Relaxed structures: P6222 NbSi2(0001) on Fm-3m Pb(100)

3 cells of NbSi2(0001) on 5 of Pb(100), with [11-20] along [001]; the film is strained by +3.7% and −0.2% in the plane and −0.5% along its normal. The learned potential PET-MAD placed the film on the substrate, for up to three pairs of terminations. DFT then relaxed up to 6 Å on each side of the interface, with the rest of the substrate held and the rest of the film rigid, and the same atoms of each slab alone.

The interface (18 Nb, 25 Pb and 36 Si atoms), relaxed in r2SCAN+rVV10:
79
Lattice="3.5091 3.5091 0 -10.5272 7.0181 0 0 0 38.4" pbc="T T F"
Pb -3.511 3.505 7.5
Pb -0.002 3.505 7.5
Pb 3.507 3.505 7.5
Pb -7.02 7.014 7.5
Pb -3.511 7.014 7.5
Pb -1.76 1.749 9.87
Pb 1.749 1.749 9.87
Pb -5.269 5.258 9.87
Pb -1.76 5.258 9.87
Pb -5.269 8.767 9.87
Pb 0 0 12.433
Pb -3.509 3.509 12.433
Pb 0 3.509 12.433
Pb -7.018 7.018 12.433
Pb -3.509 7.018 12.433
Pb -1.743 5.233 14.746
Pb -5.277 8.806 14.746
Pb -5.266 5.266 14.803
Pb -1.744 1.716 14.866
Pb 1.739 1.797 14.865
Pb -3.602 3.655 17.371
Pb -6.94 6.903 17.367
Pb -0.26 3.778 17.734
Pb -3.519 7.035 17.724
Pb -6.776 10.287 17.735
Si -2.068 3.599 19.981
Si -6.516 5.025 20.012
Si -4.039 5.539 20.012
Nb -1.205 6.42 20.026
Si -8.484 6.966 19.979
Nb -5.84 7.654 20.026
Nb -0.014 1.772 20.111
Si 0.913 4.666 20.053
Si -7.959 9.408 20.052
Si -0.946 2.84 22.215
Nb 1.74 3.527 22.249
Si -5.641 3.964 22.181
Nb -2.942 4.688 22.219
Si -0.267 5.388 22.192
Nb -7.614 5.875 22.219
Si -4.914 6.599 22.181
Si -9.61 7.722 22.215
Si -6.78 8.684 22.191
Si -0.343 0.365 24.394
Nb -2.364 2.357 24.382
Si 0.314 3.18 24.394
Si -4.364 4.352 24.376
Si -1.529 5.04 24.386
Si -6.192 6.211 24.376
Nb -3.523 7.037 24.369
Nb -8.192 8.207 24.382
Si -5.519 9.032 24.385
Nb -0.015 1.772 26.55
Si -1.903 3.748 26.562
Si 0.705 4.476 26.559
Si -6.582 4.918 26.562
Si -3.973 5.646 26.559
Nb -1.184 6.451 26.55
Si -8.652 6.816 26.559
Nb -5.863 7.621 26.55
Si -7.752 9.597 26.562
Si -0.962 2.818 28.721
Si -5.641 3.988 28.721
Si -0.231 5.407 28.72
Si -4.91 6.576 28.72
Si -9.589 7.746 28.72
Si -6.81 8.666 28.721
Nb 1.741 3.529 28.75
Nb -2.937 4.699 28.75
Nb -7.616 5.868 28.75
Nb -2.348 2.358 30.8
Nb -3.518 7.036 30.8
Nb -8.197 8.206 30.8
Si -0.301 0.468 30.894
Si 0.275 3.08 30.896
Si -4.404 4.249 30.896
Si -1.47 5.146 30.894
Si -6.149 6.316 30.894
Si -5.574 8.928 30.896

The strained slab of P6222 NbSi2(0001) alone (18 Nb and 36 Si atoms), relaxed in r2SCAN+rVV10:
54
Lattice="3.5091 3.5091 0 -10.5272 7.0181 0 0 0 24" pbc="T T F"
Si 2.777 2.859 6.419
Si -8.664 6.475 6.397
Si -1.941 3.664 6.517
Si -6.929 4.685 6.452
Si 1.009 4.71 6.487
Si -3.924 5.719 6.516
Nb 0.183 1.857 6.615
Nb -1.167 6.471 6.595
Nb -6.089 7.501 6.624
Si -0.897 2.84 8.723
Si -5.625 3.985 8.715
Nb -2.93 4.702 8.749
Si -0.244 5.413 8.716
Si -4.974 6.552 8.723
Si -9.581 7.738 8.729
Si -6.831 8.667 8.728
Nb 1.772 3.572 8.77
Nb -7.65 5.819 8.765
Si -0.333 0.371 10.912
Nb -2.34 2.363 10.9
Si 0.34 3.183 10.911
Si -4.361 4.346 10.903
Si -1.508 5.045 10.905
Si -6.214 6.206 10.91
Nb -3.53 7.028 10.899
Nb -8.201 8.204 10.919
Si -5.542 9.017 10.91
Nb -0.014 1.771 13.078
Si -1.903 3.747 13.089
Si 0.706 4.475 13.087
Si -6.582 4.917 13.089
Si -3.973 5.644 13.087
Nb -1.184 6.45 13.078
Si -8.652 6.814 13.087
Nb -5.862 7.619 13.078
Si -7.751 9.595 13.089
Si -0.961 2.816 15.248
Si -5.64 3.986 15.248
Si -0.231 5.405 15.247
Si -4.91 6.575 15.247
Si -9.588 7.745 15.247
Si -6.81 8.665 15.248
Nb 1.742 3.527 15.277
Nb -2.937 4.697 15.277
Nb -7.615 5.867 15.277
Nb -2.347 2.356 17.328
Nb -3.517 7.035 17.328
Nb -8.196 8.204 17.328
Si -0.3 0.466 17.422
Si 0.275 3.078 17.423
Si -4.404 4.248 17.423
Si -1.47 5.145 17.422
Si -6.148 6.314 17.422
Si -5.573 8.926 17.423
